Relaxed crystal structures

ScRe2O6 (P42/mnm), relaxed in r2SCAN:
{"group": "P4_2/mnm", "cell": {"a": 4.693, "c": 9.296}, "sites": [["Sc", "2a", 0, 0, 0], ["Re", "4e", 0, 0, 0.3315], ["O", "4f", 0.3137, 0.3137, 0], ["O", "8j", 0.2966, 0.2966, 0.3239]]}

NiRe2O6 (P21/c), relaxed in r2SCAN:
{"group": "P2_1/c", "cell": {"a": 7.255, "b": 4.753, "c": 5.57, "beta": 97.99}, "sites": [["Ni", "2a", 0, 0, 0], ["Re", "4e", 0.3382, 0.0083, 0.3726], ["O", "4e", 0.1147, 0.816, 0.3236], ["O", "4e", 0.2471, 0.2153, 0.072], ["O", "4e", 0.431, 0.7687, 0.6592]]}

CaReO3 (R-3c), relaxed in BEEF-vdW:
{"group": "R-3c", "cell": {"a": 5.619, "c": 13.344}, "sites": [["Ca", "6a", 0, 0, 0.25], ["Re", "6b", 0, 0, 0], ["O", "18e", 0.4142, 0, 0.25]]}

SrReO3 (Imma), relaxed in BEEF-vdW:
{"group": "Imma", "cell": {"a": 5.647, "b": 7.992, "c": 5.712}, "sites": [["Sr", "4e", 0, 0.25, 0.5039], ["Re", "4a", 0, 0, 0], ["O", "4e", 0, 0.25, 0.0579], ["O", "8g", 0.25, 0.9695, 0.25]]}
